Relaxed structures from a DFT study of AlEt3 adsorbed on fluorinated monoclinic ZrO2(-111), with 18.0 F per nm²

They can include metastable forms and reference structures, such as a clean host or a free molecule. Learned potentials proposed many of the starting structures, and made any amorphous part.

A slab (AlC6F48H15O48Zr36), relaxed in r2SCAN+rVV10 with the first 48 atoms held:
154
Lattice="11.9703 0 0 -4.9808 11.1149 0 0 0 32" pbc="T T F"
F 9.416 1.998 5.005
F 3.769 5.708 5.004
F -1.879 9.416 5
F 6.556 1.361 5.582
F 0.907 5.067 5.582
F 7.224 8.771 5.582
F 2.499 2.95 5.812
F 8.819 6.657 5.812
F 3.168 10.36 5.813
F -0.054 2.424 5.918
F 6.268 6.127 5.92
F 0.618 9.832 5.919
F 1.662 0.015 6.116
F 7.983 3.722 6.116
F 2.332 7.427 6.116
F 10.669 0.321 6.457
F 5.018 4.027 6.457
F -0.633 7.733 6.457
Zr 9.733 2.516 6.792
Zr 4.082 6.221 6.792
Zr -1.568 9.925 6.79
O 4.276 0.652 6.855
O -1.375 4.358 6.854
O 4.945 8.062 6.856
Zr 6.382 0.217 7.083
Zr 0.731 3.923 7.081
Zr 7.05 7.628 7.082
Zr 3.832 2.529 7.253
Zr -1.818 6.235 7.253
Zr 4.502 9.94 7.253
F 8.421 0.907 7.529
F 2.77 4.612 7.528
F -2.88 8.319 7.529
Zr 0.495 0.382 7.725
Zr 6.815 4.087 7.724
Zr 1.165 7.793 7.724
F 1.828 2.098 7.913
F 8.149 5.802 7.914
F 2.499 9.507 7.915
O 5.924 2.207 7.965
O 0.273 5.912 7.965
O 6.593 9.617 7.966
O -0.662 2.122 8.224
O 5.658 5.827 8.225
O 0.008 9.533 8.225
O 8.57 3.279 8.473
O 2.92 6.984 8.473
O -2.73 10.69 8.473
O 3.86 2.988 9.193
O -1.795 6.676 9.21
O 4.541 10.411 9.208
O 6.669 0.247 9.54
O 1.008 3.956 9.53
O 7.363 7.668 9.565
O 0.24 0.29 9.808
O 6.542 4.003 9.83
O 0.895 7.713 9.843
Zr 5.545 2.035 10.149
O -1.433 4.157 10.206
Zr -0.117 5.728 10.172
O 4.918 7.856 10.181
Zr 6.227 9.439 10.168
O 4.233 0.473 10.3
Zr 6.046 6.085 10.316
Zr 0.393 9.794 10.347
Zr -0.289 2.361 10.367
Zr 8.607 3.568 10.515
Zr 2.966 7.26 10.497
Zr -2.701 10.975 10.532
O 4.098 5.448 10.609
O -1.569 9.173 10.572
O 9.738 1.733 10.659
Zr 2.782 3.884 10.742
Zr 8.453 0.148 10.766
Zr -2.828 7.574 10.782
O 1.793 1.941 11.033
O 2.471 9.309 11.035
O 8.066 5.598 11.074
O 7.325 1.989 11.381
O 1.683 5.694 11.38
O -3.961 9.421 11.447
O 4.449 2.892 11.684
O -1.165 6.577 11.741
O 5.099 10.115 11.73
F -0.183 0.733 12.282
O -0.125 3.128 12.353
O 6.108 6.563 12.398
O 0.62 10.306 12.377
O 8.973 3.798 12.638
O 3.365 7.46 12.585
O 2.51 0.11 12.726
O 8.184 0.075 12.95
O 2.439 3.764 12.935
F 6.387 3.941 12.949
O -3.256 7.404 12.867
Zr 1.431 1.899 13.119
F 0.862 7.608 13.065
Zr 2.262 9.282 13.131
Zr 7.814 5.545 13.197
O -1.34 9.113 13.43
F 5.619 1.524 13.502
Zr 7.742 2.118 13.606
Zr 2.099 5.821 13.623
Zr -3.371 9.447 13.646
Zr 4.429 3.436 13.684
F 0.009 5.315 13.707
Zr 5.328 10.995 13.654
Zr -1.196 7.206 13.803
F 6.517 8.88 13.843
O 4.149 5.408 13.947
O 9.799 1.771 13.975
Zr -1.326 3.613 14.02
Zr 4.977 7.225 13.97
Zr -0.577 10.931 14.123
F 4.148 9.238 14.162
F 3.225 1.841 14.381
F -2.363 5.559 14.391
F -4.555 11.113 14.362
F 0.426 2.546 14.745
F 1.114 9.721 14.748
F 7.97 3.81 14.798
F 6.699 6.225 14.791
F 2.696 7.413 14.847
F -2.868 8.055 15.109
F -2.347 10.514 15.17
F 7.496 1.199 15.26
F 1.937 4.883 15.287
F 5.346 3.307 15.356
F -0.171 7.221 15.423
F 4.858 0.416 15.855
F -1.34 3.835 15.906
F 5.047 7.693 16.034
H 5.906 9.859 16.022
C 5.212 10.712 15.976
H 4.147 10.452 16.076
H -0.385 1.128 16.641
H 9.889 1.558 16.816
C 10.6 0.737 16.897
H 2.195 8.634 16.956
H 7.736 8.122 17.145
Al 4.703 8.858 17.389
H -4.242 9.865 17.413
H 2.438 11.101 17.496
C 2.805 8.959 17.804
C 7.6 8.894 17.904
H 10.64 0.445 17.952
C 2.342 10.347 18.281
H 2.61 8.218 18.591
H -3.54 8.793 18.607
C 6.234 8.775 18.59
H 1.29 10.341 18.574
H 6.171 7.811 19.113
H 2.917 10.697 19.143
H 6.134 9.527 19.38

A slab (AlC6F48H15O48Zr36), relaxed in r2SCAN+rVV10 with the first 48 atoms held:
154
Lattice="11.9703 0 0 -4.9808 11.1149 0 0 0 32" pbc="T T F"
F 9.416 1.998 5.005
F 3.769 5.708 5.004
F -1.879 9.416 5
F 6.556 1.361 5.582
F 0.907 5.067 5.582
F 7.224 8.771 5.582
F 2.499 2.95 5.812
F 8.819 6.657 5.812
F 3.168 10.36 5.813
F -0.054 2.424 5.918
F 6.268 6.127 5.92
F 0.618 9.832 5.919
F 1.662 0.015 6.116
F 7.983 3.722 6.116
F 2.332 7.427 6.116
F 10.669 0.321 6.457
F 5.018 4.027 6.457
F -0.633 7.733 6.457
Zr 9.733 2.516 6.792
Zr 4.082 6.221 6.792
Zr -1.568 9.925 6.79
O 4.276 0.652 6.855
O -1.375 4.358 6.854
O 4.945 8.062 6.856
Zr 6.382 0.217 7.083
Zr 0.731 3.923 7.081
Zr 7.05 7.628 7.082
Zr 3.832 2.529 7.253
Zr -1.818 6.235 7.253
Zr 4.502 9.94 7.253
F 8.421 0.907 7.529
F 2.77 4.612 7.528
F -2.88 8.319 7.529
Zr 0.495 0.382 7.725
Zr 6.815 4.087 7.724
Zr 1.165 7.793 7.724
F 1.828 2.098 7.913
F 8.149 5.802 7.914
F 2.499 9.507 7.915
O 5.924 2.207 7.965
O 0.273 5.912 7.965
O 6.593 9.617 7.966
O -0.662 2.122 8.224
O 5.658 5.827 8.225
O 0.008 9.533 8.225
O 8.57 3.279 8.473
O 2.92 6.984 8.473
O -2.73 10.69 8.473
O 3.84 2.939 9.226
O -1.803 6.625 9.207
O 4.512 10.362 9.204
O 6.628 0.273 9.528
O 7.33 7.646 9.516
O 1.026 3.938 9.562
O 0.214 0.268 9.83
O 6.54 3.995 9.848
O 0.892 7.68 9.838
Zr -0.07 5.705 10.121
Zr 6.204 9.435 10.143
Zr 5.518 2.039 10.192
Zr -0.282 2.343 10.337
Zr 6.034 6.062 10.334
O 4.928 7.871 10.308
Zr 0.369 9.769 10.324
O 4.23 0.45 10.364
O -1.375 4.151 10.369
O 4.067 5.455 10.445
O 9.697 1.732 10.492
Zr 8.604 3.529 10.54
Zr 2.972 7.257 10.549
O -1.625 9.114 10.511
Zr -2.706 10.921 10.517
Zr 8.413 0.191 10.736
Zr -2.884 7.547 10.739
Zr 2.826 3.879 10.819
O 1.771 1.84 11.041
O 2.411 9.352 10.971
O 8.118 5.598 11.051
O 7.309 1.981 11.396
O 1.687 5.68 11.41
O -4.039 9.338 11.412
O -1.12 6.654 11.683
O 5.184 10.39 11.724
O 4.446 2.942 11.785
O -0.36 2.342 12.414
O 6.124 6.356 12.42
O 0.312 9.887 12.38
O 8.978 3.743 12.646
O 3.423 7.733 12.627
O -2.434 11.014 12.658
O 2.194 3.562 12.867
O -3.182 7.37 12.916
O 3.041 11.099 12.861
Zr 1.443 1.693 13.13
F 6.414 3.854 13.058
O 3.813 5.343 13.106
F 0.911 7.432 13.068
Zr 2.13 9.246 13.09
F -0.137 4.822 13.244
Zr 7.83 5.473 13.173
F 5.576 1.081 13.275
F -4.885 11.085 13.536
Zr -1.107 7.013 13.621
F 6.109 8.775 13.631
Zr -3.572 9.334 13.647
Zr 1.893 5.516 13.674
Zr 4.983 10.729 13.703
Zr 7.471 1.967 13.804
Zr 4.34 3.543 13.822
O 9.599 1.528 14.081
Zr -1.474 3.311 14.088
Zr 4.88 6.939 14.077
O -1.545 8.869 14.096
Zr -0.746 10.779 14.158
F 3.326 1.764 14.287
F -2.292 5.525 14.412
F 3.726 9.334 14.552
F 0.426 2.387 14.763
F 7.031 6.371 14.76
F 0.979 9.566 14.756
F 8.208 3.566 14.902
F 2.85 6.834 14.946
F 5.777 2.67 15.024
F 0.251 6.32 15.04
F -2.811 10.842 14.977
F 2.643 4.226 15.123
F 5.074 5.064 15.074
F 7.433 0.738 15.269
F 7.992 8.645 15.378
F 5.684 10.561 15.694
F 4.586 0.176 15.939
F -1.295 3.729 15.93
H 6.114 8.215 16.059
C 5.174 7.695 16.286
H 4.261 8.297 16.346
H 2.285 9.306 16.811
H 0.969 0.447 17.131
H 6.163 6.037 17.254
Al 5.481 9.722 17.316
C 5.298 6.68 17.414
H 4.413 6.044 17.453
H 8.54 0.184 17.692
H -4.047 9.129 17.838
C 2.537 9.406 17.869
C 3.772 10.293 18.078
C 0.76 0.153 18.163
C 7.191 9.834 18.24
H 2.688 8.398 18.266
H 5.413 7.133 18.407
H 1.65 9.818 18.357
H 0.061 0.888 18.572
H 1.695 0.259 18.718
H 3.942 10.432 19.153
H 7.046 9.555 19.29

A slab (AlC6F48H15O48Zr36), relaxed in r2SCAN+rVV10 with the first 48 atoms held:
154
Lattice="11.9703 0 0 -4.9808 11.1149 0 0 0 32" pbc="T T F"
F 9.416 1.998 5.005
F 3.769 5.708 5.004
F -1.879 9.416 5
F 6.556 1.361 5.582
F 0.907 5.067 5.582
F 7.224 8.771 5.582
F 2.499 2.95 5.812
F 8.819 6.657 5.812
F 3.168 10.36 5.813
F -0.054 2.424 5.918
F 6.268 6.127 5.92
F 0.618 9.832 5.919
F 1.662 0.015 6.116
F 7.983 3.722 6.116
F 2.332 7.427 6.116
F 10.669 0.321 6.457
F 5.018 4.027 6.457
F -0.633 7.733 6.457
Zr 9.733 2.516 6.792
Zr 4.082 6.221 6.792
Zr -1.568 9.925 6.79
O 4.276 0.652 6.855
O -1.375 4.358 6.854
O 4.945 8.062 6.856
Zr 6.382 0.217 7.083
Zr 0.731 3.923 7.081
Zr 7.05 7.628 7.082
Zr 3.832 2.529 7.253
Zr -1.818 6.235 7.253
Zr 4.502 9.94 7.253
F 8.421 0.907 7.529
F 2.77 4.612 7.528
F -2.88 8.319 7.529
Zr 0.495 0.382 7.725
Zr 6.815 4.087 7.724
Zr 1.165 7.793 7.724
F 1.828 2.098 7.913
F 8.149 5.802 7.914
F 2.499 9.507 7.915
O 5.924 2.207 7.965
O 0.273 5.912 7.965
O 6.593 9.617 7.966
O -0.662 2.122 8.224
O 5.658 5.827 8.225
O 0.008 9.533 8.225
O 8.57 3.279 8.473
O 2.92 6.984 8.473
O -2.73 10.69 8.473
O 3.852 2.966 9.204
O -1.798 6.669 9.198
O 4.521 10.373 9.199
O 6.655 0.245 9.514
O 1.009 3.949 9.519
O 7.326 7.651 9.513
O 0.224 0.289 9.838
O 6.542 3.992 9.841
O 0.894 7.698 9.838
Zr 5.554 2.023 10.135
Zr -0.092 5.724 10.126
Zr 6.229 9.428 10.126
O 4.25 0.463 10.31
Zr -0.283 2.364 10.337
O -1.399 4.167 10.309
Zr 6.036 6.067 10.337
O 4.92 7.872 10.304
Zr 0.385 9.773 10.328
Zr 8.607 3.54 10.545
Zr 2.957 7.248 10.544
Zr -2.695 10.948 10.538
O 9.723 1.736 10.564
O 4.07 5.443 10.566
O -1.579 9.146 10.557
Zr 8.422 0.177 10.748
Zr 2.776 3.884 10.762
Zr -2.88 7.587 10.75
O 1.78 1.906 11.031
O 8.098 5.61 11.032
O 2.439 9.32 11.035
O 7.323 1.958 11.369
O 1.672 5.665 11.378
O -3.977 9.368 11.367
O 4.471 2.932 11.707
O -1.176 6.637 11.68
O 5.156 10.343 11.683
O -0.249 2.626 12.403
O 6.065 6.333 12.402
O 0.409 10.041 12.401
O 2.675 0.083 12.654
O 8.979 3.782 12.662
O 3.344 7.516 12.652
O 2.399 3.69 12.914
O -3.261 7.39 12.899
O 3.078 11.095 12.888
F 0.196 0.096 12.969
F 6.493 3.814 12.95
F 0.847 7.519 12.963
Zr 1.511 1.83 13.137
Zr 7.825 5.521 13.143
Zr 2.184 9.232 13.149
F 5.562 1.262 13.339
F -0.116 4.988 13.343
F 6.228 8.683 13.359
Zr -1.162 7.055 13.625
Zr 5.177 10.765 13.629
Zr 4.511 3.364 13.664
Zr 7.613 1.969 13.785
Zr 1.935 5.679 13.789
Zr -3.698 9.374 13.8
O -1.59 8.951 13.921
O 9.726 1.53 13.991
O 4.042 5.249 13.987
Zr -0.744 10.785 14.047
Zr -1.41 3.381 14.115
Zr 4.903 7.088 14.098
F 3.315 1.837 14.401
F -2.364 5.574 14.434
F 3.968 9.289 14.437
F 0.348 2.161 14.757
F 6.649 5.86 14.755
F 0.991 9.606 14.753
F 5.95 2.887 15.024
F 8.446 3.424 14.988
F 2.745 7.162 14.964
F -2.825 10.817 14.998
F 0.186 6.658 15.056
F 6.548 10.34 15.056
F 7.48 0.774 15.256
F 1.696 4.527 15.265
F 8.137 8.209 15.288
F 4.656 0.314 15.873
F -1.059 3.912 15.888
F 5.244 7.609 15.878
H 3.921 3.625 16.077
H -1.298 8.992 16.41
H 2.269 2.153 17.188
C 3.837 3.641 17.179
H 2.121 10.339 17.3
H 3.234 4.528 17.391
H 0.032 8.731 17.528
C -1.048 8.893 17.474
H 6.718 1.739 17.638
H 4.85 3.813 17.55
C 3.228 2.337 17.691
Al 4.378 0.719 17.765
H -1.535 7.97 17.808
H -2.583 10.234 18.183
C 6.259 0.986 18.292
C -1.493 10.131 18.26
C 2.13 10.823 18.282
H 3.179 11.006 18.537
H 2.945 2.498 18.742
H 1.752 10.088 18.997
H 6.292 1.432 19.295
H -1.299 9.954 19.326

The free adsorbate (AlC6H15), relaxed in r2SCAN+rVV10:
22
AlC6H15
Al -0.142 -0.463 0.073
C 0.674 2.201 -0.609
C 0.276 0.879 -1.298
H -0.134 2.593 0.016
H 1.547 2.076 0.039
H 0.925 2.986 -1.328
H -0.577 1.061 -1.96
H 1.098 0.55 -1.943
C 2.683 -1.379 0.209
C 1.307 -1.518 0.873
H 2.661 -1.71 -0.832
H 3.021 -0.34 0.199
H 3.455 -1.964 0.716
H 1.007 -2.574 0.898
H 1.376 -1.24 1.934
C -3.04 0.214 0.058
C -1.972 -0.628 0.767
H -2.794 1.279 0.085
H -3.131 -0.058 -0.996
H -4.03 0.101 0.507
H -2.26 -1.688 0.753
H -1.949 -0.378 1.837
